Relaxed structures from a DFT study of interstitial H near the interface of amorphous Al2O3 on amorphous In3GaZn2O8

They can include metastable forms and reference structures, such as a clean host or a free molecule. Learned potentials proposed many of the starting structures, and made any amorphous part.

A periodic cell (Al52Ga10HIn30O158Zn20, charge +1), relaxed in r2SCAN:
271
Lattice="11 0 0 0 11 0 0 0 26.1985" pbc="T T T"
O 0.298 10.061 0.223
In 8.164 3.541 0.276
O 7.491 9.408 0.314
O 5.398 7.085 0.383
In 2.515 3.732 0.649
Zn 6.725 0.124 0.73
Zn 3.511 0.333 0.756
Ga 5.66 5.264 0.988
O 5.973 3.22 1.103
O 9.194 5.064 1.077
In 3.397 7.447 1.121
In 9.391 9.127 1.096
O 1.264 7.724 1.161
O 3.803 5.201 1.425
In 0.042 6.013 1.423
O 9.154 2.224 1.729
Zn 0.117 2.309 1.679
O 3.232 9.672 1.737
H 8.919 1.26 1.819
O 3.257 2.024 1.907
Zn 1.291 9.755 1.978
O 0.984 3.933 2.283
O 5.811 0.126 2.424
O 9.417 7.481 2.402
O 8.897 10.699 2.483
O 0.841 0.735 2.671
O 6.464 5.713 2.678
Zn 8.391 5.739 2.712
In 5.309 2.142 2.756
O 3.94 7.273 3.149
Zn 4.152 5.204 3.424
Ga 2.337 1.526 3.506
Zn 8.861 2.816 3.633
O 0.574 6.49 3.6
O 0.213 9.381 3.638
In 4.265 9.464 3.564
Ga 10.249 10.99 3.756
O 7.163 1.999 3.882
O 9.428 4.574 4.015
Ga 10.195 7.692 4.121
In 7.231 10.749 4.116
O 4.74 3.534 4.167
O 6.162 8.951 4.165
O 3.586 0.385 4.276
In 0.664 4.424 4.325
Zn 2.316 7.111 4.292
O 10.067 1.604 4.597
In 6.421 6.923 4.577
O 2.676 5.285 4.817
O 1.798 2.587 4.907
O 8.535 7.182 5.021
O 2.949 8.716 5.205
Zn 1.188 9.456 5.392
O 8.991 10.26 5.363
In 6.309 2.91 5.601
O 6.861 5.027 5.644
O 10.849 8.081 5.904
Zn 4.338 0.53 6.049
O 6.402 0.515 5.968
In 8.967 5.012 6.089
In 3.131 3.926 6.242
O 5.143 6.934 6.245
O 0.126 4.864 6.296
In 9.172 1.108 6.468
Zn 1.191 1.604 6.545
O 4.527 2.402 6.598
O 8.119 2.988 6.727
In 8.926 8.426 6.849
O 1.132 10.668 6.843
Zn 0.406 6.568 7.101
In 3.896 8.269 7.122
Zn 5.872 5.496 7.305
O 10.618 2.075 7.491
O 4.318 10.313 7.579
O 9.382 6.429 7.662
O 2.139 2.833 7.755
O 1.804 7.779 7.854
O 7.192 8.754 7.921
In 6.444 10.772 7.998
O 4.179 4.733 8.062
Ga 0.945 9.489 8.222
O 8.391 0.54 8.339
In 4.013 2.541 8.708
In 7.79 2.791 8.848
O 10.185 9.15 8.763
O 5.97 1.72 8.898
O 6.842 4.838 8.887
In 0.39 3.026 9.132
O 4.406 8.039 9.212
Zn 8.657 5.596 9.268
O 9.447 3.849 9.709
Zn 2.281 7.519 9.816
O 1.833 9.645 9.835
In 6.584 8.159 9.88
In 3.98 10.098 9.876
O 3.289 1.055 9.982
In 4.817 5.213 10.046
O 6.112 10.202 10.146
In 9.279 0.073 10.16
O 10.889 1.31 10.335
Ga 10.163 8.054 10.33
O 1.865 3.758 10.385
O 8.506 7.211 10.388
O 0.526 6.891 10.575
Zn 1.535 0.438 10.674
O 4.642 3.253 10.706
O 7.969 1.664 10.846
Zn 5.969 1.632 10.914
O 3.209 6.331 11.038
O 6.024 6.499 11.13
O 9.865 9.516 11.498
Ga 3.016 2.784 11.586
In 1.432 5.326 11.841
In 9.214 2.941 11.883
O 3.74 9.531 11.998
Zn 7.87 6.395 12.135
O 2.116 1.323 12.315
In 4.503 7.472 12.302
O 10.856 3.981 12.396
O 7.942 4.534 12.576
O 5.307 1.232 12.665
O 6.258 8.572 12.657
O 2.927 4.127 12.843
Zn 5.517 10.345 12.797
O 10.022 1.387 13.283
Ga 9.924 8.969 13.287
O 8.706 7.568 13.472
Ga 0.842 1.441 13.601
In 2.466 9.463 13.647
O 0.628 8.385 13.708
O 0.883 5.68 13.972
O 3.406 7.522 14.001
Al 10.955 4.225 14.124
Ga 5.881 2.058 14.184
O 5.671 3.901 14.227
Al 7.517 4.215 14.265
O 7.701 2.408 14.415
Zn 3.834 4.495 14.397
In 7.134 8.503 14.57
O 6.348 10.455 14.643
O 1.326 10.954 14.57
O 0.942 2.898 14.719
O 9.403 9.918 14.809
Al 0.747 7.092 14.928
O 9.439 4.491 14.998
In 9.133 1.072 15.2
O 7.273 5.698 15.34
O 3.063 9.383 15.716
O 10.201 7.247 15.833
O 5.232 1.573 15.904
O 4.042 5.772 15.923
Al 8.967 5.961 15.932
Al 3.632 7.633 15.858
O 5.614 7.674 15.928
O 1.912 6.886 16.201
Al 6.13 0.062 16.259
O 2.999 3.542 16.296
Al 9.758 8.948 16.296
Al 1.816 10.525 16.277
Al 5.765 5.849 16.388
Al 1.227 2.658 16.479
O 8.07 8.453 16.607
O 10.391 2.067 16.665
Al 2.377 5.218 16.735
O 7.811 0.388 16.768
O 2.041 1.155 16.872
O 0.278 9.697 16.931
Al 4.525 2.858 16.953
O 0.651 4.323 17.058
O 5.724 4.17 17.212
Al 9.764 3.573 17.38
O 5.486 9.848 17.352
O 8.88 5.155 17.508
Al 6.517 8.283 17.47
O 8.029 2.87 17.779
O 3.857 7.756 17.884
O 6.611 6.398 17.966
Al 7.262 4.442 18.087
O 2.554 10.257 18.183
Al 7.876 1.222 18.324
Al 4.074 9.433 18.319
O 4.175 2.015 18.444
O 2.544 5.336 18.496
Al 2.507 1.137 18.709
Al 0.832 9.59 18.669
O 1.403 2.579 18.828
Al 1.087 4.379 19.073
Al 2.786 6.981 19.058
O 6.436 0.625 19.165
O 10.158 3.485 19.174
O 1.357 7.991 19.229
O 6.809 8.566 19.221
O 9.286 0.865 19.341
O 10.141 9.066 19.266
O 0.747 0.205 19.528
Al 10.841 1.847 19.508
O 0.005 5.745 19.455
Al 7.186 6.86 19.671
O 7.508 4.673 19.849
Al 10.646 7.425 19.916
Al 5.017 1.524 19.957
Al 9.404 5.025 19.96
O 8.888 6.798 20.049
O 4.499 9.531 20.05
Al 9.41 10.326 20.228
Al 6.289 9.987 20.266
O 3.286 0.913 20.423
O 3.489 6.75 20.677
O 5.857 2.847 20.939
O 1.769 4.303 20.92
O 5.987 6.345 20.89
O 7.902 10.194 21.047
Al 6.194 4.602 21.24
O 0.345 1.889 21.27
Al 0.871 0.184 21.399
O 5.541 0.39 21.416
Al 3.718 10.435 21.439
O 1.982 9.834 21.532
O 9.804 4.613 21.65
O 0.107 7.418 21.638
Al 2.882 5.447 21.682
O 10.334 10.396 21.716
Al 4.894 7.482 21.753
O 6.103 8.785 21.989
Al 1.281 3.075 22.081
Al 6.443 1.717 22.242
O 4.298 4.537 22.268
Al 1.644 8.156 22.388
Al 0.071 5.752 22.54
O 3.516 8.381 22.62
Al 7.517 9.55 22.628
O 8.109 2.235 22.71
O 7.162 4.795 22.796
O 1.847 6.297 22.835
O 2.659 2.352 22.992
Al 8.781 4.013 22.963
O 3.896 10.899 23.279
O 0.593 4.018 23.36
Al 10.409 9.993 23.412
O 0.886 0.382 23.457
Al 4.049 3.308 23.487
O 8.929 8.887 23.464
O 7.018 0.028 23.621
O 5.089 6.7 23.573
O 5.508 2.299 23.678
Al 2.537 0.797 23.848
O 9.811 5.905 23.796
O 0.679 8.786 23.877
Al 6.486 5.785 24.106
Al 8.355 1.298 24.228
Al 4.06 7.999 24.231
Al 5.333 10.834 24.295
Al 9.198 7.381 24.413
O 9.731 0.261 24.602
O 9.271 3.41 24.62
O 7.485 7.094 24.816
O 5.311 9.144 24.849
Al -0.001 3.84 24.983
O 3.926 3.364 25.278
Al 0.433 0.591 25.353
O 2.744 7.995 25.361
O 2.26 0.62 25.542
O 6.414 4.626 25.458
Al 5.597 2.579 25.563
Al 0.937 8.387 25.631
O 7.388 1.756 25.664
O 5.101 0.755 25.821
O 10.176 7.759 25.829
Al 6.486 8.197 25.79
O 0.331 2.301 25.907
O 0.957 4.934 25.993

A periodic cell (Al52Ga10HIn30O158Zn20, net moment 1 μB), relaxed in r2SCAN:
271
Lattice="11 0 0 0 11 0 0 0 26.1985" pbc="T T T"
In 8.246 3.554 0.25
O 7.582 9.544 0.225
In 2.533 3.801 0.589
O 5.609 7.169 0.562
O 10.973 10.496 0.641
O 9.363 5.1 1.015
Ga 5.76 5.285 1
Zn 4.116 0.309 1.147
Zn 7.425 0.385 1.127
O 5.984 3.217 1.056
In 3.548 7.469 1.113
O 1.379 7.764 1.093
In 9.41 9.121 1.104
O 3.882 5.235 1.391
O 9.094 2.223 1.635
In 0.095 6.139 1.581
Zn 10.94 2.724 1.695
O 3.264 9.68 1.727
Zn 1.301 9.642 1.846
O 3.331 2.099 1.913
O 1.078 4.208 2.196
O 5.815 0.293 2.266
O 9.431 7.505 2.435
O 0.81 1.102 2.563
O 8.722 10.599 2.587
O 6.548 5.631 2.711
Zn 8.466 5.692 2.673
In 5.377 2.303 2.796
O 3.894 7.274 3.188
Ga 10.331 0.218 3.34
Zn 4.1 5.238 3.417
Ga 2.349 1.614 3.466
Zn 8.825 2.744 3.532
O 0.207 9.549 3.576
O 0.54 6.598 3.688
In 4.176 9.421 3.671
O 7.13 1.984 3.962
O 9.463 4.507 3.987
O 6.127 8.952 4.076
O 4.72 3.616 4.236
Ga 10.137 7.807 4.18
In 7.232 10.715 4.248
O 3.48 0.369 4.279
In 0.656 4.48 4.347
Zn 2.281 7.156 4.384
O 9.953 1.491 4.578
In 6.432 6.913 4.558
O 2.639 5.325 4.831
O 1.774 2.653 4.889
O 8.524 7.169 5.044
O 2.89 8.748 5.289
Zn 1.123 9.591 5.349
In 6.295 2.892 5.684
O 6.857 5.019 5.678
O 8.761 10.151 5.666
O 10.832 8.177 5.924
O 6.263 0.496 5.995
Zn 4.242 0.518 6.07
In 8.954 4.999 6.077
In 3.142 3.966 6.239
O 0.095 4.899 6.315
O 5.178 7 6.265
In 9.198 1.04 6.494
Zn 1.202 1.64 6.531
O 4.471 2.395 6.606
O 8.133 2.956 6.745
In 8.852 8.429 6.937
O 1.149 10.707 6.878
Zn 0.369 6.62 7.088
In 3.886 8.267 7.194
Zn 5.884 5.54 7.321
O 10.622 2.061 7.491
O 4.268 10.322 7.643
O 9.358 6.447 7.674
O 2.118 2.89 7.755
O 1.782 7.777 7.9
In 6.415 10.775 8.023
O 4.187 4.761 8.065
O 7.144 8.761 8.099
Ga 0.93 9.491 8.221
O 8.359 0.568 8.389
In 3.992 2.566 8.709
O 10.174 9.16 8.815
O 5.947 1.739 8.887
In 7.792 2.783 8.859
O 6.835 4.835 8.909
In 0.375 3.053 9.111
Zn 8.629 5.618 9.273
O 4.364 8.063 9.313
O 9.444 3.871 9.725
Zn 2.291 7.502 9.849
O 1.788 9.681 9.857
In 3.919 10.142 9.894
O 3.222 1.118 10.02
In 4.855 5.204 10.056
In 6.577 8.232 10.061
In 9.253 0.059 10.184
O 6.037 10.297 10.246
O 10.812 1.378 10.395
O 1.834 3.731 10.413
Ga 10.18 8.048 10.365
O 8.524 7.202 10.452
Zn 1.447 0.454 10.676
O 4.645 3.248 10.716
O 0.553 6.903 10.659
Zn 5.964 1.607 10.908
O 7.952 1.667 10.882
O 3.218 6.282 11.072
O 6.043 6.461 11.2
O 9.876 9.511 11.544
Ga 3.012 2.715 11.557
In 9.275 2.919 11.847
In 1.447 5.284 11.873
O 3.727 9.518 12.018
Zn 7.909 6.322 12.152
O 2.091 1.27 12.332
In 4.497 7.462 12.294
O 10.852 4.001 12.472
O 7.998 4.485 12.645
O 6.277 8.598 12.599
O 5.283 1.242 12.685
Zn 5.513 10.358 12.748
O 2.901 4.031 12.861
O 10.019 1.383 13.319
Ga 9.929 8.931 13.308
O 8.704 7.529 13.512
Ga 0.84 1.416 13.621
In 2.449 9.436 13.636
O 0.625 8.334 13.748
O 3.413 7.5 14.002
O 0.946 5.614 14.084
Ga 5.878 2.029 14.205
Al 10.972 4.185 14.201
O 5.683 3.876 14.262
Al 7.526 4.164 14.307
Zn 3.854 4.476 14.352
O 7.689 2.37 14.504
In 7.129 8.497 14.542
O 6.331 10.428 14.649
O 1.301 10.908 14.573
O 0.932 2.834 14.781
O 9.401 9.892 14.823
Al 0.76 7.06 14.975
O 9.475 4.428 15.137
In 9.154 1.047 15.226
O 7.291 5.649 15.374
O 3.076 9.362 15.711
Al 3.651 7.614 15.841
O 5.235 1.542 15.933
O 4.046 5.737 15.895
O 10.218 7.219 15.881
O 5.628 7.649 15.911
Al 8.967 5.953 15.984
O 1.938 6.88 16.246
Al 1.821 10.489 16.25
Al 6.138 0.034 16.268
O 2.998 3.495 16.315
Al 9.764 8.927 16.305
Al 5.765 5.818 16.382
Al 1.238 2.609 16.545
O 8.082 8.414 16.606
O 10.396 2.017 16.739
Al 2.378 5.171 16.685
O 7.818 0.354 16.791
O 2.069 1.094 16.878
O 0.29 9.689 16.922
Al 4.526 2.833 16.965
O 0.638 4.306 17.05
O 5.715 4.153 17.24
Al 9.768 3.579 17.346
O 5.503 9.822 17.38
Al 6.537 8.253 17.465
O 8.878 5.159 17.573
O 8.028 2.858 17.799
O 3.884 7.727 17.856
O 6.605 6.391 17.957
Al 7.255 4.424 18.108
O 2.6 10.212 18.229
Al 7.9 1.203 18.334
Al 4.104 9.38 18.341
O 2.545 5.284 18.448
O 4.186 1.983 18.461
Al 2.52 1.087 18.705
Al 0.837 9.588 18.652
O 1.424 2.562 18.764
Al 2.712 6.95 18.918
Al 1.084 4.359 19.05
O 1.304 7.954 19.108
O 6.459 0.584 19.189
O 10.173 3.484 19.174
O 6.841 8.549 19.226
O 10.143 9.082 19.256
O 9.306 0.866 19.363
O 0.784 0.209 19.493
Al 10.861 1.845 19.483
O 0.02 5.728 19.477
Al 7.206 6.818 19.661
O 7.487 4.708 19.865
Al 10.65 7.427 19.878
Al 5.039 1.504 19.962
Al 9.407 5.023 19.955
O 8.907 6.801 20.04
O 4.558 9.351 20.136
Al 6.383 9.984 20.292
Al 9.47 10.338 20.26
O 3.316 0.844 20.427
O 3.428 6.797 20.529
O 5.925 6.381 20.827
O 5.898 2.82 20.923
O 1.799 4.303 20.883
O 7.966 10.223 21.085
O 0.413 1.902 21.226
Al 6.116 4.635 21.268
Al 4.846 7.751 21.288
Al 0.965 0.165 21.367
O 5.541 0.345 21.427
O 2.044 9.729 21.411
Al 3.746 10.402 21.493
Al 2.944 5.474 21.575
O 0.159 7.416 21.584
O 9.761 4.657 21.69
O 10.426 10.363 21.708
O 6.213 8.741 21.963
Al 1.323 3.088 22.083
O 4.341 4.528 22.128
Al 6.424 1.702 22.249
Al 1.721 8.138 22.33
Al 0.152 5.764 22.437
O 3.657 8.339 22.555
Al 7.608 9.504 22.647
O 8.124 2.126 22.723
O 7.184 4.771 22.771
O 1.944 6.318 22.755
Al 8.724 3.849 22.881
O 2.711 2.415 23.034
O 1.055 0.311 23.22
O 0.67 4.114 23.305
O 3.888 10.887 23.315
Al 10.652 10.041 23.443
Al 4.109 3.411 23.482
O 9.082 8.98 23.492
O 7.012 10.95 23.639
O 5.559 2.391 23.656
Al 2.545 0.853 23.845
O 5.106 6.418 23.84
O 10.197 6.067 23.923
O 0.833 8.676 23.907
Al 4.194 7.816 24.145
Al 8.31 1.135 24.229
Al 6.633 5.773 24.155
Al 9.324 7.479 24.434
Al 5.33 10.743 24.354
O 9.891 0.415 24.57
O 9.303 3.652 24.56
O 7.603 7.17 24.757
O 5.334 9.055 24.831
Al 10.919 4.427 24.859
O 3.972 3.444 25.258
O 2.9 7.692 25.292
Al 1.093 7.522 25.424
O 6.628 4.701 25.547
O 2.061 0.533 25.568
O 7.415 1.729 25.633
Al 5.601 2.513 25.57
O 4.949 0.808 25.692
H 2.195 10.584 25.723
Al 0.211 0.881 25.753
O 1.011 5.521 25.824
Al 6.588 8.252 25.813
O 0.517 2.682 25.914
O 10.274 7.817 25.861

A periodic cell (Al52Ga10HIn30O158Zn20, net moment 1 μB), relaxed in r2SCAN:
271
Lattice="11 0 0 0 11 0 0 0 26.1985" pbc="T T T"
In 8.349 3.5 0.263
O 7.402 9.421 0.268
In 2.544 3.68 0.591
O 5.523 7.05 0.585
Zn 6.918 0.244 0.848
Zn 3.699 0.389 0.841
O 9.317 5.196 0.918
O 5.955 3.138 1.128
Ga 5.72 5.167 1.054
In 3.447 7.373 1.074
O 1.261 7.747 1.131
In 9.103 8.932 1.3
O 3.837 5.151 1.421
In 0.185 5.935 1.541
Zn 0.026 2.394 1.56
O 9.148 2.255 1.688
O 3.25 9.67 1.674
O 3.279 2.036 1.935
Zn 1.341 9.585 2.061
O 1.019 3.933 2.274
O 5.772 0.125 2.403
O 0.828 0.738 2.511
O 9.398 7.347 2.517
O 8.793 10.536 2.566
O 6.543 5.571 2.729
Zn 8.466 5.561 2.663
In 5.325 2.142 2.823
O 3.873 7.246 3.126
Zn 4.101 5.169 3.419
Ga 10.305 0.068 3.502
Ga 2.299 1.49 3.462
Zn 8.845 2.693 3.53
In 4.273 9.418 3.539
O 0.582 6.475 3.649
O 0.182 9.394 3.639
O 7.146 1.925 3.958
O 9.445 4.465 4.021
O 6.184 8.86 4.06
O 4.723 3.535 4.234
Ga 10.181 7.65 4.212
In 7.225 10.675 4.2
O 3.495 0.31 4.266
In 0.645 4.362 4.352
Zn 2.323 7.089 4.362
O 10.035 1.482 4.587
In 6.459 6.844 4.573
O 2.645 5.25 4.822
O 1.77 2.534 4.884
O 8.544 7.107 5.106
O 2.965 8.696 5.232
Zn 1.19 9.46 5.381
O 8.837 10.136 5.583
In 6.315 2.844 5.663
O 6.861 4.962 5.692
O 10.874 8.071 5.938
O 6.285 0.429 5.983
Zn 4.257 0.462 6.049
In 8.962 4.969 6.097
In 3.173 3.882 6.204
O 0.104 4.821 6.326
O 5.183 6.937 6.263
In 9.197 1.013 6.483
Zn 1.22 1.558 6.544
O 4.504 2.333 6.614
O 8.15 2.915 6.747
In 8.889 8.402 6.917
O 1.197 10.63 6.863
Zn 0.398 6.536 7.123
In 3.906 8.237 7.16
Zn 5.882 5.486 7.327
O 10.647 1.941 7.532
O 4.275 10.29 7.639
O 2.131 2.844 7.735
O 9.393 6.412 7.698
O 1.807 7.737 7.896
O 7.162 8.734 8.043
In 6.418 10.748 8.016
O 4.194 4.711 8.073
Ga 0.95 9.449 8.226
O 8.359 0.531 8.377
In 4.001 2.545 8.71
O 10.188 9.14 8.799
O 5.952 1.71 8.897
In 7.794 2.758 8.853
O 6.847 4.812 8.922
In 0.393 3.024 9.095
Zn 8.644 5.593 9.284
O 4.378 8.033 9.288
O 9.46 3.841 9.706
Zn 2.313 7.484 9.838
O 1.804 9.658 9.858
In 3.934 10.121 9.88
O 3.236 1.1 10.027
In 6.577 8.193 9.992
In 4.864 5.193 10.059
In 9.272 0.056 10.168
O 6.053 10.248 10.226
O 10.831 1.368 10.414
O 1.852 3.714 10.396
O 8.527 7.195 10.44
Ga 10.185 8.036 10.354
O 0.562 6.894 10.641
Zn 1.463 0.434 10.675
O 4.654 3.24 10.722
Zn 5.974 1.616 10.91
O 7.962 1.658 10.872
O 3.232 6.28 11.08
O 6.039 6.478 11.193
O 9.883 9.508 11.526
Ga 3.022 2.703 11.555
In 9.273 2.934 11.825
In 1.459 5.28 11.844
O 3.732 9.538 12.015
Zn 7.899 6.353 12.152
O 2.098 1.26 12.339
In 4.495 7.484 12.297
O 10.85 4.03 12.436
O 7.974 4.498 12.596
O 6.265 8.598 12.639
O 5.29 1.251 12.681
Zn 5.523 10.368 12.75
O 2.893 4.023 12.857
O 10.009 1.41 13.305
Ga 9.929 8.954 13.297
O 8.709 7.551 13.511
Ga 0.828 1.443 13.606
In 2.45 9.491 13.637
O 0.631 8.373 13.737
O 3.404 7.555 14.007
O 0.96 5.64 14.076
Ga 5.883 2.069 14.185
O 5.684 3.915 14.245
Al 10.961 4.227 14.161
Al 7.54 4.21 14.279
Zn 3.853 4.511 14.333
O 7.689 2.414 14.496
In 7.136 8.528 14.551
O 1.279 10.947 14.585
O 6.352 10.47 14.651
O 0.903 2.871 14.76
O 9.404 9.925 14.811
O 9.443 4.504 15.03
Al 0.762 7.094 14.956
In 9.146 1.086 15.212
O 7.277 5.707 15.345
O 3.056 9.414 15.728
Al 3.641 7.663 15.839
O 5.234 1.589 15.915
O 4.041 5.78 15.881
Al 8.967 5.985 15.936
O 10.216 7.261 15.864
O 5.617 7.699 15.919
O 1.925 6.922 16.245
Al 6.144 0.087 16.263
O 2.983 3.537 16.291
Al 9.76 8.966 16.296
Al 1.793 10.537 16.263
Al 5.763 5.866 16.366
Al 1.208 2.655 16.515
O 8.076 8.474 16.612
O 10.371 2.074 16.733
Al 2.37 5.211 16.666
O 7.823 0.409 16.793
O 2.034 1.151 16.886
Al 4.528 2.89 16.931
O 0.262 9.744 16.956
O 0.621 4.335 17.062
O 5.722 4.202 17.223
Al 9.764 3.609 17.411
O 5.49 9.882 17.374
O 8.878 5.191 17.524
Al 6.524 8.305 17.458
O 8.026 2.911 17.841
O 3.861 7.792 17.841
O 6.609 6.436 17.95
Al 7.258 4.489 18.102
O 2.568 10.286 18.244
Al 7.911 1.25 18.338
Al 4.076 9.448 18.317
O 4.186 2.046 18.428
O 2.535 5.335 18.424
Al 2.525 1.162 18.704
Al 0.814 9.663 18.69
O 1.409 2.602 18.806
Al 2.683 7.005 18.885
Al 1.091 4.412 19.06
O 1.302 8.032 19.15
O 6.461 0.636 19.172
O 10.17 3.54 19.227
O 6.815 8.598 19.217
O 10.143 9.142 19.318
O 9.303 0.935 19.399
Al 10.87 1.897 19.547
O 0.024 5.787 19.491
O 0.755 0.247 19.597
Al 7.206 6.874 19.654
Al 5.049 1.581 19.925
O 7.494 4.785 19.866
Al 10.65 7.482 19.916
Al 9.417 5.092 20.007
O 8.906 6.864 20.043
O 4.52 9.43 20.118
Al 6.375 10.045 20.265
Al 9.487 10.414 20.299
O 3.343 0.931 20.402
O 3.421 6.847 20.481
O 5.92 6.46 20.824
O 5.888 2.9 20.89
O 1.842 4.349 20.853
O 7.964 10.228 21.078
Al 4.797 7.823 21.228
O 0.415 1.976 21.29
Al 6.106 4.714 21.25
O 5.562 0.418 21.399
Al 0.944 0.263 21.508
O 2.059 9.876 21.549
Al 3.772 10.525 21.479
Al 2.946 5.544 21.552
O 0.138 7.479 21.63
O 9.744 4.762 21.75
O 10.401 10.469 21.799
O 6.13 8.81 21.93
Al 1.393 3.161 22.074
O 4.376 4.648 22.121
Al 6.411 1.787 22.213
Al 1.711 8.198 22.349
Al 0.159 5.831 22.563
O 3.627 8.304 22.554
Al 7.539 9.493 22.614
O 8.12 2.138 22.687
O 1.946 6.364 22.742
O 7.144 4.798 22.775
O 2.834 2.52 22.932
Al 8.696 3.88 22.872
O 0.695 4.139 23.303
O 3.971 10.938 23.305
O 1.113 0.58 23.418
O 8.95 8.807 23.418
Al 10.395 9.886 23.438
Al 4.173 3.529 23.486
O 5.585 2.439 23.642
O 7.038 10.912 23.657
O 0.761 8.817 23.83
Al 2.752 1.029 23.884
O 10.277 6.091 24.092
O 5.015 6.365 24.056
Al 8.318 1.135 24.195
Al 6.565 5.688 24.222
Al 4.085 7.799 24.165
Al 5.372 10.698 24.364
O 9.834 0.269 24.519
O 9.278 3.664 24.516
Al 9.268 7.416 24.532
O 5.302 8.999 24.793
Al 10.962 4.258 24.896
O 7.566 7.043 24.854
Al 0.494 0.888 25.131
O 4.024 3.434 25.257
O 2.774 7.942 25.317
O 6.583 4.518 25.544
O 2.387 0.971 25.579
O 7.468 1.737 25.613
Al 5.686 2.597 25.564
Al 1.006 8.386 25.59
O 5.178 0.749 25.777
O 0.285 2.531 25.762
Al 6.46 8.118 25.8
O 10.154 8.184 25.845
O 1.113 5.059 26.003
H 1.734 10.578 26.13
O 0.816 10.206 26.165
